Relaxed structures from a DFT study of O at the coincidence interface of Mo(110) with N-terminated TiN(111)

They can include metastable forms and reference structures, such as a clean host or a free molecule. Learned potentials proposed many of the starting structures, and made any amorphous part.

A slab (Mo83N52OTi39), relaxed in r2SCAN with the first 40 atoms held:
175
Lattice="7.2762 2.5725 0 -1.819 12.8626 0 0 0 32.88" pbc="T T F"
Ti 1.447 0.794 12.41
Ti 2.827 3.326 12.444
Ti 5.783 3.336 12.438
Ti 1.125 11.125 12.406
Ti 4.052 11.103 12.439
Ti 2.544 13.684 12.387
Ti 5.472 13.695 12.376
Ti -0.108 3.313 12.483
Ti 4.223 5.902 12.506
Ti -0.28 8.522 12.495
Ti 5.615 8.504 12.55
Ti 1.272 5.947 12.568
Ti 2.655 8.497 12.605
N 1.364 2.379 13.618
N 4.292 2.438 13.577
N 1.12 12.862 13.637
N 5.439 15.36 13.578
N 2.763 4.922 13.72
N 5.657 4.893 13.733
N -0.326 10.363 13.742
N 4.077 12.933 13.737
N -0.099 4.889 13.768
N 4.308 7.502 13.803
N 2.532 10.395 13.789
N 5.403 10.395 13.829
N 1.118 7.726 13.937
Mo 1.327 3.854 15.044
Mo 4.039 3.883 15.068
Mo 5.771 6.43 15.09
Mo 2.882 6.502 15.072
Mo 1.113 11.383 15.127
Mo 5.624 13.909 15.115
Mo 2.06 1.147 15.241
Mo 6.667 3.719 15.226
Mo -0.511 8.806 15.199
Mo 3.935 11.397 15.161
Mo 2.918 13.994 15.183
Mo 0.17 6.25 15.302
Mo 4.79 8.903 15.285
Mo 2.164 9.014 15.379
N 1.362 2.517 6.519
N 4.303 2.509 6.507
N 5.698 5.095 6.538
N -0.303 10.194 6.533
N 1.09 12.778 6.503
N 4.032 12.771 6.515
N 5.424 15.36 6.5
N -0.176 5.085 6.577
N 2.76 5.092 6.558
N 1.23 7.635 6.587
N 4.164 7.646 6.587
N 2.635 10.193 6.555
N 5.572 10.198 6.574
Ti -0.105 1.63 7.283
Ti 2.834 1.625 7.273
Ti 1.299 4.211 7.331
Ti 4.235 4.208 7.304
Ti -0.384 11.912 7.28
Ti 2.556 11.912 7.297
Ti 5.498 11.915 7.321
Ti 3.952 14.485 7.273
Ti -0.235 6.782 7.385
Ti 2.702 6.784 7.379
Ti 5.639 6.787 7.36
Ti 1.163 9.346 7.35
Ti 4.103 9.35 7.372
N 1.431 0.797 8.808
N 2.819 3.378 8.849
N 5.766 3.376 8.823
N 1.158 11.055 8.845
N 2.554 13.647 8.806
N 5.496 13.635 8.82
N -0.118 3.372 8.877
N 1.287 5.934 8.917
N 4.218 5.938 8.901
N -0.246 8.486 8.899
N 2.691 8.492 8.92
N 5.625 8.498 8.921
N 4.093 11.053 8.874
Ti 1.372 2.464 9.946
Ti 5.439 15.339 9.949
Ti 4.321 2.475 9.951
Ti 5.705 5.049 9.969
Ti 2.761 5.056 10.002
Ti -0.303 10.201 9.984
Ti 2.642 10.196 10.018
Ti 1.106 12.769 9.954
Ti 4.034 12.773 9.964
Ti -0.167 5.067 10.06
Ti 1.248 7.634 10.095
Ti 4.177 7.643 10.089
Ti 5.59 10.205 10.05
N -0.066 1.634 11.197
N 2.874 1.641 11.174
N 4.273 4.204 11.227
N -0.345 11.934 11.176
N 2.589 11.936 11.207
N 5.525 11.936 11.243
N 3.993 14.505 11.169
N 1.329 4.203 11.273
N -0.211 6.778 11.333
N 2.729 6.773 11.337
N 5.67 6.769 11.3
N 1.194 9.359 11.295
N 4.12 9.353 11.33
Mo 2.982 2.506 17.342
Mo 5.731 2.489 17.343
Mo 0.26 2.51 17.375
Mo 2.102 5.072 17.383
Mo 4.809 5.091 17.379
Mo -0.622 12.753 17.379
Mo 2.093 12.761 17.41
Mo 4.813 12.762 17.421
Mo -0.644 5.046 17.471
Mo 1.179 7.624 17.493
Mo 3.91 7.62 17.478
Mo 0.251 10.208 17.453
Mo 2.997 10.23 17.517
Mo 5.719 10.217 17.49
Mo 2.085 1.205 19.624
Mo 1.199 3.762 19.642
Mo 3.927 3.769 19.623
Mo 6.644 3.772 19.617
Mo 5.738 6.334 19.647
Mo 2.977 14.07 19.648
Mo 0.277 6.337 19.672
Mo 3.009 6.336 19.661
Mo -0.657 8.921 19.675
Mo 2.076 8.927 19.693
Mo 4.816 8.917 19.694
Mo -1.578 11.5 19.659
Mo 1.148 11.505 19.672
Mo 3.887 11.507 19.676
Mo 0.267 2.479 21.863
Mo 2.988 2.478 21.884
Mo 5.714 2.481 21.901
Mo 4.822 5.048 21.868
Mo -0.631 5.054 21.876
Mo 2.096 5.053 21.864
Mo 1.183 7.634 21.886
Mo 3.913 7.63 21.874
Mo 0.267 10.23 21.905
Mo 2.994 10.217 21.893
Mo 5.727 10.215 21.886
Mo -0.653 12.787 21.889
Mo 2.08 12.791 21.89
Mo 4.808 12.787 21.893
Mo 2.117 1.182 24.131
Mo 1.169 3.76 24.1
Mo 3.884 3.776 24.103
Mo 6.627 3.778 24.126
Mo 0.283 6.337 24.118
Mo 3 6.343 24.111
Mo 5.715 6.354 24.113
Mo -0.625 8.916 24.115
Mo 2.107 8.922 24.115
Mo 4.829 8.926 24.111
Mo -1.545 11.501 24.15
Mo 1.186 11.513 24.146
Mo 3.896 11.513 24.141
Mo 3.001 14.06 24.159
Mo 0.279 2.508 26.21
Mo 2.942 2.534 26.226
Mo 5.645 2.603 26.24
Mo 2.124 5.04 26.248
Mo -0.631 5.059 26.236
Mo 4.81 5.093 26.245
Mo 0.319 10.103 26.186
Mo 3.068 10.165 26.237
Mo 5.717 10.201 26.246
Mo 1.187 7.601 26.254
Mo 3.891 7.68 26.254
Mo -0.714 12.745 26.29
Mo 4.956 12.752 26.302
O 5.065 14.422 27.43

A slab (Mo83N52OTi39), relaxed in r2SCAN with the first 40 atoms held:
175
Lattice="7.2762 2.5725 0 -1.819 12.8626 0 0 0 32.88" pbc="T T F"
Ti 1.447 0.794 12.41
Ti 2.827 3.326 12.444
Ti 5.783 3.336 12.438
Ti 1.125 11.125 12.406
Ti 4.052 11.103 12.439
Ti 2.544 13.684 12.387
Ti 5.472 13.695 12.376
Ti -0.108 3.313 12.483
Ti 4.223 5.902 12.506
Ti -0.28 8.522 12.495
Ti 5.615 8.504 12.55
Ti 1.272 5.947 12.568
Ti 2.655 8.497 12.605
N 1.364 2.379 13.618
N 4.292 2.438 13.577
N 1.12 12.862 13.637
N 5.439 15.36 13.578
N 2.763 4.922 13.72
N 5.657 4.893 13.733
N -0.326 10.363 13.742
N 4.077 12.933 13.737
N -0.099 4.889 13.768
N 4.308 7.502 13.803
N 2.532 10.395 13.789
N 5.403 10.395 13.829
N 1.118 7.726 13.937
Mo 1.327 3.854 15.044
Mo 4.039 3.883 15.068
Mo 5.771 6.43 15.09
Mo 2.882 6.502 15.072
Mo 1.113 11.383 15.127
Mo 5.624 13.909 15.115
Mo 2.06 1.147 15.241
Mo 6.667 3.719 15.226
Mo -0.511 8.806 15.199
Mo 3.935 11.397 15.161
Mo 2.918 13.994 15.183
Mo 0.17 6.25 15.302
Mo 4.79 8.903 15.285
Mo 2.164 9.014 15.379
O 3.508 7.283 5.466
N 4.262 7.696 6.432
N 1.368 2.511 6.523
N 4.311 2.51 6.512
N -0.295 10.201 6.536
N 1.098 12.78 6.501
N 4.035 12.774 6.514
N 5.431 15.362 6.499
N 2.777 5.039 6.562
N -0.167 5.084 6.599
N 5.712 5.122 6.555
N 1.188 7.671 6.597
N 2.667 10.185 6.573
N 5.574 10.206 6.595
Ti -0.09 1.623 7.292
Ti 2.843 1.623 7.279
Ti 1.312 4.2 7.35
Ti 4.245 4.199 7.328
Ti 2.693 6.779 7.264
Ti -0.377 11.918 7.285
Ti 2.562 11.924 7.302
Ti 5.507 11.932 7.329
Ti 3.96 14.487 7.279
Ti -0.236 6.785 7.417
Ti 5.706 6.751 7.43
Ti 1.159 9.354 7.376
Ti 4.103 9.424 7.448
N 1.431 0.799 8.803
N 5.77 3.373 8.826
N 1.159 11.06 8.85
N 2.555 13.644 8.802
N 5.499 13.635 8.819
N -0.119 3.37 8.872
N 2.825 3.375 8.85
N 1.292 5.936 8.902
N 4.219 5.946 8.885
N -0.244 8.492 8.904
N 2.699 8.488 8.903
N 5.612 8.493 8.907
N 4.091 11.053 8.87
Ti 1.371 2.47 9.953
Ti 4.323 2.476 9.956
Ti 5.706 5.048 9.986
Ti 2.765 5.067 9.99
Ti -0.302 10.204 9.989
Ti 2.64 10.198 10.033
Ti 1.104 12.772 9.957
Ti 4.034 12.771 9.966
Ti 5.44 15.341 9.954
Ti -0.16 5.074 10.079
Ti 1.255 7.636 10.082
Ti 4.175 7.642 10.074
Ti 5.597 10.206 10.077
N -0.065 1.634 11.199
N 2.874 1.641 11.175
N 4.27 4.204 11.227
N -0.345 11.935 11.178
N 2.589 11.937 11.21
N 5.526 11.938 11.246
N 3.993 14.504 11.169
N 1.333 4.206 11.271
N -0.206 6.781 11.334
N 2.73 6.773 11.334
N 5.67 6.772 11.3
N 1.193 9.358 11.296
N 4.12 9.352 11.331
Mo 2.981 2.506 17.338
Mo 5.728 2.489 17.34
Mo 0.258 2.511 17.375
Mo 2.099 5.073 17.388
Mo 4.807 5.09 17.383
Mo -0.624 12.755 17.373
Mo 2.094 12.762 17.407
Mo 4.815 12.762 17.417
Mo -0.646 5.047 17.468
Mo 1.176 7.622 17.494
Mo 3.908 7.618 17.484
Mo 0.254 10.207 17.453
Mo 2.999 10.229 17.519
Mo 5.718 10.215 17.492
Mo 2.082 1.206 19.626
Mo 1.2 3.771 19.638
Mo 3.922 3.774 19.625
Mo 6.641 3.776 19.618
Mo 2.976 14.069 19.646
Mo 0.274 6.336 19.682
Mo 3.007 6.34 19.664
Mo 5.739 6.335 19.656
Mo -0.66 8.915 19.677
Mo 2.078 8.92 19.694
Mo 4.816 8.91 19.697
Mo -1.581 11.501 19.651
Mo 1.144 11.498 19.662
Mo 3.881 11.501 19.678
Mo 0.259 2.483 21.862
Mo 2.982 2.487 21.877
Mo 5.708 2.481 21.882
Mo 2.091 5.045 21.887
Mo -0.638 5.054 21.89
Mo 4.812 5.054 21.865
Mo 1.18 7.628 21.895
Mo 3.908 7.627 21.897
Mo 0.265 10.217 21.882
Mo 2.993 10.207 21.887
Mo 5.722 10.215 21.902
Mo -0.654 12.786 21.865
Mo 2.084 12.803 21.881
Mo 4.814 12.79 21.886
Mo 2.103 1.185 24.103
Mo 1.191 3.776 24.11
Mo 3.937 3.761 24.127
Mo 6.639 3.789 24.051
Mo 0.267 6.344 24.138
Mo 3.002 6.345 24.139
Mo 5.743 6.344 24.149
Mo -0.662 8.915 24.115
Mo 4.807 8.914 24.143
Mo -1.58 11.522 24.12
Mo 1.157 11.484 24.061
Mo 3.864 11.509 24.132
Mo 2.99 14.067 24.146
Mo 2.064 8.919 24.155
Mo 0.355 2.433 26.229
Mo 3.066 2.571 26.188
Mo 2.111 5.062 26.235
Mo 4.875 5.051 26.211
Mo 2.927 10.215 26.214
Mo 5.693 10.199 26.235
Mo 0.166 10.253 26.236
Mo 4.74 12.683 26.199
Mo -0.634 5.048 26.26
Mo 1.168 7.641 26.258
Mo 3.906 7.629 26.257
Mo 0.602 12.753 26.4
Mo 5.367 15.375 26.406

A slab (Mo83N52OTi39), relaxed in r2SCAN with the first 40 atoms held:
175
Lattice="7.2762 2.5725 0 -1.819 12.8626 0 0 0 32.88" pbc="T T F"
Ti 1.447 0.794 12.41
Ti 2.827 3.326 12.444
Ti 5.783 3.336 12.438
Ti 1.125 11.125 12.406
Ti 4.052 11.103 12.439
Ti 2.544 13.684 12.387
Ti 5.472 13.695 12.376
Ti -0.108 3.313 12.483
Ti 4.223 5.902 12.506
Ti -0.28 8.522 12.495
Ti 5.615 8.504 12.55
Ti 1.272 5.947 12.568
Ti 2.655 8.497 12.605
N 1.364 2.379 13.618
N 4.292 2.438 13.577
N 1.12 12.862 13.637
N 5.439 15.36 13.578
N 2.763 4.922 13.72
N 5.657 4.893 13.733
N -0.326 10.363 13.742
N 4.077 12.933 13.737
N -0.099 4.889 13.768
N 4.308 7.502 13.803
N 2.532 10.395 13.789
N 5.403 10.395 13.829
N 1.118 7.726 13.937
Mo 1.327 3.854 15.044
Mo 4.039 3.883 15.068
Mo 5.771 6.43 15.09
Mo 2.882 6.502 15.072
Mo 1.113 11.383 15.127
Mo 5.624 13.909 15.115
Mo 2.06 1.147 15.241
Mo 6.667 3.719 15.226
Mo -0.511 8.806 15.199
Mo 3.935 11.397 15.161
Mo 2.918 13.994 15.183
Mo 0.17 6.25 15.302
Mo 4.79 8.903 15.285
Mo 2.164 9.014 15.379
O 3.375 4.715 5.422
N 2.653 5.182 6.404
N 4.309 2.441 6.499
N 1.371 2.554 6.546
N 5.744 5.12 6.547
N -0.309 10.196 6.53
N 1.091 12.776 6.509
N 4.034 12.766 6.517
N 5.432 15.364 6.507
N -0.188 5.086 6.6
N 1.216 7.643 6.603
N 4.129 7.634 6.601
N 2.632 10.194 6.554
N 5.565 10.197 6.574
Ti 4.232 4.198 7.137
Ti -0.096 1.622 7.306
Ti 2.845 1.613 7.297
Ti -0.382 11.911 7.287
Ti 2.558 11.911 7.304
Ti 5.497 11.915 7.326
Ti 3.966 14.472 7.29
Ti 1.237 4.186 7.408
Ti -0.252 6.79 7.405
Ti 5.623 6.791 7.384
Ti 1.151 9.36 7.357
Ti 4.096 9.362 7.374
Ti 2.68 6.856 7.455
N 1.432 0.796 8.812
N 2.827 3.39 8.825
N 5.774 3.371 8.811
N 1.156 11.053 8.845
N 2.551 13.644 8.806
N 5.496 13.632 8.821
N -0.115 3.377 8.877
N 1.297 5.926 8.904
N 4.212 5.941 8.889
N -0.249 8.486 8.901
N 2.691 8.492 8.916
N 5.622 8.501 8.927
N 4.09 11.05 8.87
Ti 4.32 2.485 9.936
Ti 1.375 2.463 9.963
Ti 2.769 5.048 9.985
Ti 5.7 5.051 9.954
Ti -0.307 10.201 9.989
Ti 2.639 10.194 10.02
Ti 1.104 12.77 9.96
Ti 4.032 12.772 9.97
Ti 5.439 15.339 9.95
Ti -0.17 5.072 10.085
Ti 1.242 7.634 10.117
Ti 4.176 7.646 10.1
Ti 5.589 10.205 10.053
N -0.069 1.634 11.196
N 2.878 1.642 11.172
N 4.274 4.204 11.222
N -0.345 11.934 11.178
N 2.588 11.935 11.208
N 5.524 11.936 11.245
N 3.991 14.506 11.167
N 1.333 4.204 11.272
N -0.215 6.779 11.338
N 2.729 6.771 11.339
N 5.669 6.766 11.303
N 1.193 9.36 11.298
N 4.118 9.354 11.333
Mo 2.982 2.507 17.338
Mo 5.729 2.489 17.34
Mo 0.259 2.512 17.375
Mo 2.099 5.074 17.389
Mo 4.808 5.091 17.383
Mo -0.623 12.756 17.373
Mo 2.094 12.763 17.406
Mo 4.815 12.762 17.417
Mo -0.645 5.048 17.469
Mo 1.177 7.623 17.494
Mo 3.909 7.619 17.484
Mo 0.254 10.208 17.453
Mo 2.999 10.229 17.518
Mo 5.719 10.215 17.491
Mo 2.083 1.207 19.626
Mo 1.201 3.772 19.638
Mo 3.923 3.775 19.625
Mo 6.642 3.777 19.618
Mo 2.977 14.071 19.646
Mo 0.275 6.338 19.682
Mo 3.009 6.341 19.664
Mo 5.74 6.337 19.656
Mo -0.659 8.917 19.677
Mo 2.079 8.921 19.694
Mo 4.817 8.912 19.696
Mo -1.579 11.502 19.651
Mo 1.145 11.499 19.662
Mo 3.883 11.503 19.678
Mo 0.261 2.485 21.862
Mo 2.983 2.489 21.877
Mo 5.709 2.484 21.882
Mo 2.093 5.047 21.887
Mo -0.636 5.056 21.89
Mo 4.814 5.057 21.865
Mo 1.182 7.63 21.895
Mo 3.91 7.629 21.897
Mo 0.267 10.219 21.882
Mo 2.995 10.21 21.888
Mo 5.724 10.218 21.902
Mo -0.652 12.788 21.865
Mo 2.085 12.806 21.882
Mo 4.815 12.792 21.885
Mo 6.641 3.791 24.05
Mo 2.104 1.186 24.105
Mo 1.193 3.779 24.11
Mo 3.938 3.764 24.126
Mo 0.27 6.347 24.138
Mo 3.005 6.348 24.139
Mo 5.746 6.347 24.149
Mo -0.66 8.918 24.115
Mo 4.81 8.917 24.143
Mo -1.578 11.524 24.118
Mo 1.16 11.486 24.061
Mo 3.866 11.512 24.133
Mo 2.992 14.069 24.146
Mo 2.067 8.921 24.155
Mo 0.359 2.438 26.23
Mo 3.069 2.577 26.189
Mo 2.115 5.066 26.235
Mo 4.88 5.052 26.211
Mo 2.931 10.217 26.214
Mo 5.697 10.203 26.234
Mo 0.171 10.258 26.234
Mo 4.744 12.689 26.197
Mo -0.631 5.051 26.259
Mo 1.171 7.644 26.257
Mo 3.91 7.633 26.258
Mo 0.601 12.759 26.402
Mo 5.366 15.381 26.403

A slab (Mo83N52OTi39), relaxed in r2SCAN with the first 40 atoms held:
175
Lattice="7.2762 2.5725 0 -1.819 12.8626 0 0 0 32.88" pbc="T T F"
Ti 1.447 0.794 12.41
Ti 2.827 3.326 12.444
Ti 5.783 3.336 12.438
Ti 1.125 11.125 12.406
Ti 4.052 11.103 12.439
Ti 2.544 13.684 12.387
Ti 5.472 13.695 12.376
Ti -0.108 3.313 12.483
Ti 4.223 5.902 12.506
Ti -0.28 8.522 12.495
Ti 5.615 8.504 12.55
Ti 1.272 5.947 12.568
Ti 2.655 8.497 12.605
N 1.364 2.379 13.618
N 4.292 2.438 13.577
N 1.12 12.862 13.637
N 5.439 15.36 13.578
N 2.763 4.922 13.72
N 5.657 4.893 13.733
N -0.326 10.363 13.742
N 4.077 12.933 13.737
N -0.099 4.889 13.768
N 4.308 7.502 13.803
N 2.532 10.395 13.789
N 5.403 10.395 13.829
N 1.118 7.726 13.937
Mo 1.327 3.854 15.044
Mo 4.039 3.883 15.068
Mo 5.771 6.43 15.09
Mo 2.882 6.502 15.072
Mo 1.113 11.383 15.127
Mo 5.624 13.909 15.115
Mo 2.06 1.147 15.241
Mo 6.667 3.719 15.226
Mo -0.511 8.806 15.199
Mo 3.935 11.397 15.161
Mo 2.918 13.994 15.183
Mo 0.17 6.25 15.302
Mo 4.79 8.903 15.285
Mo 2.164 9.014 15.379
O 2.11 4.735 5.437
N 2.859 5.157 6.415
N 1.381 2.457 6.519
N 4.319 2.53 6.521
N -0.295 10.194 6.53
N 1.099 12.777 6.507
N 4.039 12.771 6.514
N 5.431 15.352 6.505
N -0.22 5.12 6.587
N 5.711 5.092 6.559
N 1.26 7.627 6.603
N 4.168 7.654 6.609
N 2.638 10.195 6.555
N 5.58 10.205 6.577
Ti 1.295 4.207 7.198
Ti -0.089 1.619 7.303
Ti 2.844 1.613 7.296
Ti -0.374 11.908 7.287
Ti 2.565 11.913 7.303
Ti 5.506 11.92 7.326
Ti 3.97 14.475 7.284
Ti 4.305 4.167 7.366
Ti -0.238 6.788 7.407
Ti 5.638 6.789 7.391
Ti 1.168 9.357 7.355
Ti 4.113 9.366 7.381
Ti 2.703 6.861 7.457
N 1.438 0.793 8.808
N 2.82 3.385 8.828
N 5.764 3.372 8.819
N 1.16 11.053 8.841
N 2.558 13.644 8.809
N 5.496 13.636 8.816
N -0.114 3.371 8.863
N 1.293 5.931 8.903
N 4.206 5.931 8.89
N -0.245 8.49 8.902
N 2.69 8.491 8.915
N 5.626 8.504 8.926
N 4.095 11.053 8.873
Ti 1.375 2.476 9.934
Ti 4.324 2.475 9.962
Ti -0.159 5.066 10.047
Ti 2.761 5.052 9.984
Ti 5.714 5.059 9.993
Ti -0.306 10.203 9.988
Ti 2.643 10.193 10.02
Ti 1.108 12.769 9.958
Ti 4.034 12.774 9.97
Ti 5.438 15.346 9.954
Ti 1.247 7.636 10.107
Ti 4.183 7.645 10.114
Ti 5.592 10.206 10.055
N -0.06 1.636 11.196
N 2.872 1.641 11.173
N 4.271 4.205 11.227
N -0.345 11.935 11.177
N 2.589 11.935 11.208
N 5.526 11.935 11.244
N 3.994 14.505 11.171
N 1.331 4.203 11.269
N -0.212 6.777 11.335
N 2.729 6.772 11.338
N 5.676 6.771 11.3
N 1.194 9.36 11.297
N 4.119 9.356 11.334
Mo 2.983 2.507 17.338
Mo 5.73 2.49 17.34
Mo 0.26 2.513 17.375
Mo 2.101 5.075 17.388
Mo 4.809 5.092 17.383
Mo -0.623 12.757 17.374
Mo 2.095 12.764 17.407
Mo 4.816 12.763 17.417
Mo -0.644 5.049 17.469
Mo 1.178 7.624 17.494
Mo 3.91 7.62 17.485
Mo 0.255 10.209 17.453
Mo 3.001 10.23 17.518
Mo 5.72 10.216 17.492
Mo 2.085 1.209 19.626
Mo 1.203 3.774 19.638
Mo 3.925 3.777 19.626
Mo 6.644 3.779 19.619
Mo 2.979 14.072 19.646
Mo 0.277 6.34 19.682
Mo 3.01 6.343 19.664
Mo 5.742 6.338 19.656
Mo -0.657 8.918 19.677
Mo 2.081 8.923 19.694
Mo 4.819 8.914 19.697
Mo -1.577 11.504 19.652
Mo 1.147 11.501 19.662
Mo 3.885 11.504 19.678
Mo 0.264 2.487 21.862
Mo 2.986 2.492 21.877
Mo 5.712 2.486 21.882
Mo 2.096 5.05 21.887
Mo -0.634 5.059 21.89
Mo 4.817 5.059 21.865
Mo 1.184 7.632 21.895
Mo 3.913 7.632 21.897
Mo 0.27 10.222 21.882
Mo 2.998 10.212 21.888
Mo 5.727 10.22 21.902
Mo -0.649 12.791 21.865
Mo 2.088 12.808 21.882
Mo 4.818 12.795 21.886
Mo 2.107 1.19 24.105
Mo 1.197 3.782 24.11
Mo 3.942 3.767 24.126
Mo 6.644 3.794 24.05
Mo 0.274 6.35 24.139
Mo 3.008 6.351 24.139
Mo 5.75 6.35 24.149
Mo -0.657 8.921 24.115
Mo 4.813 8.92 24.143
Mo -1.575 11.527 24.119
Mo 1.163 11.489 24.061
Mo 3.869 11.515 24.134
Mo 2.995 14.073 24.146
Mo 2.07 8.925 24.155
Mo 0.363 2.442 26.231
Mo 3.073 2.581 26.189
Mo 2.119 5.07 26.235
Mo 4.883 5.056 26.211
Mo 2.935 10.22 26.214
Mo 5.7 10.207 26.235
Mo 0.174 10.262 26.234
Mo 4.748 12.692 26.198
Mo -0.628 5.055 26.26
Mo 1.175 7.647 26.258
Mo 3.914 7.636 26.258
Mo 0.605 12.763 26.402
Mo 5.37 15.385 26.404

A slab (Mo83N52OTi39), relaxed in r2SCAN with the first 40 atoms held:
175
Lattice="7.2762 2.5725 0 -1.819 12.8626 0 0 0 32.88" pbc="T T F"
Ti 1.447 0.794 12.41
Ti 2.827 3.326 12.444
Ti 5.783 3.336 12.438
Ti 1.125 11.125 12.406
Ti 4.052 11.103 12.439
Ti 2.544 13.684 12.387
Ti 5.472 13.695 12.376
Ti -0.108 3.313 12.483
Ti 4.223 5.902 12.506
Ti -0.28 8.522 12.495
Ti 5.615 8.504 12.55
Ti 1.272 5.947 12.568
Ti 2.655 8.497 12.605
N 1.364 2.379 13.618
N 4.292 2.438 13.577
N 1.12 12.862 13.637
N 5.439 15.36 13.578
N 2.763 4.922 13.72
N 5.657 4.893 13.733
N -0.326 10.363 13.742
N 4.077 12.933 13.737
N -0.099 4.889 13.768
N 4.308 7.502 13.803
N 2.532 10.395 13.789
N 5.403 10.395 13.829
N 1.118 7.726 13.937
Mo 1.327 3.854 15.044
Mo 4.039 3.883 15.068
Mo 5.771 6.43 15.09
Mo 2.882 6.502 15.072
Mo 1.113 11.383 15.127
Mo 5.624 13.909 15.115
Mo 2.06 1.147 15.241
Mo 6.667 3.719 15.226
Mo -0.511 8.806 15.199
Mo 3.935 11.397 15.161
Mo 2.918 13.994 15.183
Mo 0.17 6.25 15.302
Mo 4.79 8.903 15.285
Mo 2.164 9.014 15.379
O 4.651 12.368 5.393
N 3.904 12.871 6.349
N 1.354 2.521 6.518
N 4.283 2.526 6.518
N 5.694 5.101 6.537
N -0.253 10.224 6.533
N 1.075 12.785 6.528
N 5.392 15.355 6.51
N -0.176 5.085 6.582
N 2.753 5.099 6.556
N 1.236 7.642 6.596
N 4.164 7.648 6.594
N 5.579 10.134 6.569
N 2.644 10.231 6.58
Ti 5.49 11.912 7.114
Ti -0.114 1.647 7.285
Ti 2.816 1.639 7.295
Ti 1.297 4.215 7.337
Ti 4.222 4.228 7.313
Ti -0.401 11.921 7.304
Ti 3.927 14.564 7.34
Ti -0.221 6.774 7.404
Ti 2.704 6.787 7.387
Ti 5.639 6.79 7.367
Ti 1.17 9.342 7.371
Ti 4.113 9.343 7.398
Ti 2.495 11.894 7.374
N 1.427 0.801 8.813
N 5.765 3.376 8.818
N 1.157 11.06 8.847
N 2.563 13.64 8.793
N 5.488 13.636 8.8
N -0.12 3.37 8.874
N 2.816 3.379 8.851
N 1.286 5.931 8.918
N 4.215 5.937 8.901
N -0.233 8.483 8.897
N 2.691 8.493 8.925
N 5.622 8.499 8.921
N 4.094 11.065 8.852
Ti 1.37 2.469 9.95
Ti 4.041 12.769 9.938
Ti 4.315 2.48 9.974
Ti 5.701 5.046 9.97
Ti 2.757 5.057 10.008
Ti -0.31 10.206 9.964
Ti 2.644 10.195 10.032
Ti 5.59 10.216 10.036
Ti 1.102 12.779 9.979
Ti 5.438 15.346 9.957
Ti -0.17 5.067 10.067
Ti 1.248 7.635 10.096
Ti 4.176 7.645 10.097
N -0.068 1.634 11.199
N 2.87 1.642 11.178
N 4.272 4.205 11.23
N -0.348 11.931 11.178
N 2.593 11.938 11.207
N 5.526 11.938 11.237
N 3.994 14.503 11.169
N 1.327 4.204 11.274
N -0.214 6.78 11.331
N 2.728 6.774 11.34
N 5.669 6.769 11.302
N 1.191 9.361 11.295
N 4.123 9.356 11.328
Mo 2.981 2.506 17.338
Mo 5.728 2.489 17.34
Mo 0.258 2.511 17.375
Mo 2.099 5.073 17.388
Mo 4.807 5.091 17.383
Mo -0.624 12.756 17.373
Mo 2.094 12.763 17.407
Mo 4.815 12.762 17.417
Mo -0.645 5.048 17.468
Mo 1.176 7.623 17.494
Mo 3.909 7.619 17.484
Mo 0.254 10.207 17.453
Mo 2.999 10.229 17.519
Mo 5.719 10.215 17.492
Mo 2.082 1.206 19.626
Mo 1.2 3.771 19.638
Mo 3.922 3.774 19.626
Mo 6.641 3.776 19.619
Mo 2.976 14.069 19.646
Mo 0.274 6.337 19.682
Mo 3.007 6.34 19.664
Mo 5.739 6.335 19.656
Mo -0.66 8.916 19.677
Mo 2.078 8.92 19.694
Mo 4.816 8.911 19.696
Mo -1.58 11.501 19.652
Mo 1.144 11.498 19.662
Mo 3.881 11.501 19.678
Mo 0.26 2.483 21.862
Mo 2.982 2.488 21.877
Mo 5.708 2.482 21.882
Mo 2.092 5.046 21.887
Mo -0.638 5.055 21.89
Mo 4.813 5.055 21.865
Mo 1.18 7.628 21.895
Mo 3.909 7.628 21.897
Mo 0.266 10.218 21.882
Mo 2.994 10.208 21.888
Mo 5.722 10.216 21.902
Mo -0.654 12.786 21.865
Mo 2.084 12.804 21.882
Mo 4.814 12.79 21.886
Mo 2.102 1.184 24.105
Mo 1.192 3.777 24.111
Mo 3.936 3.762 24.126
Mo 6.639 3.789 24.05
Mo 0.268 6.345 24.138
Mo 3.003 6.346 24.139
Mo 5.744 6.345 24.149
Mo -0.662 8.916 24.115
Mo 4.808 8.916 24.143
Mo -1.58 11.521 24.118
Mo 1.158 11.484 24.062
Mo 3.864 11.51 24.134
Mo 2.989 14.068 24.146
Mo 2.065 8.92 24.155
Mo 0.357 2.438 26.231
Mo 3.067 2.576 26.19
Mo 2.113 5.065 26.235
Mo 4.876 5.051 26.211
Mo 2.928 10.215 26.214
Mo 5.694 10.202 26.235
Mo 0.167 10.258 26.234
Mo 4.742 12.689 26.198
Mo -0.634 5.05 26.26
Mo 1.169 7.642 26.258
Mo 3.907 7.631 26.257
Mo 0.6 12.759 26.403
Mo 5.366 15.381 26.403
